Relaxed crystal structures

GaN (Fm-3m), relaxed in HSE06:
{"group": "Fm-3m", "cell": {"a": 4.209}, "sites": [["Ga", "4a", 0, 0, 0], ["N", "4b", 0.5, 0.5, 0.5]]}

PbTe (Fm-3m), relaxed in HSE06:
{"group": "Fm-3m", "cell": {"a": 6.524}, "sites": [["Pb", "4a", 0, 0, 0], ["Te", "4b", 0.5, 0.5, 0.5]]}

AcN (Fm-3m), relaxed in HSE06:
{"group": "Fm-3m", "cell": {"a": 5.513}, "sites": [["Ac", "4a", 0, 0, 0], ["N", "4b", 0.5, 0.5, 0.5]]}

CaPo (Fm-3m), relaxed in HSE06:
{"group": "Fm-3m", "cell": {"a": 6.539}, "sites": [["Ca", "4a", 0, 0, 0], ["Po", "4b", 0.5, 0.5, 0.5]]}

AgBr (Fm-3m), relaxed in HSE06:
{"group": "Fm-3m", "cell": {"a": 5.831}, "sites": [["Ag", "4a", 0, 0, 0], ["Br", "4b", 0.5, 0.5, 0.5]]}

AgI (Fm-3m), relaxed in HSE06:
{"group": "Fm-3m", "cell": {"a": 6.158}, "sites": [["Ag", "4a", 0, 0, 0], ["I", "4b", 0.5, 0.5, 0.5]]}
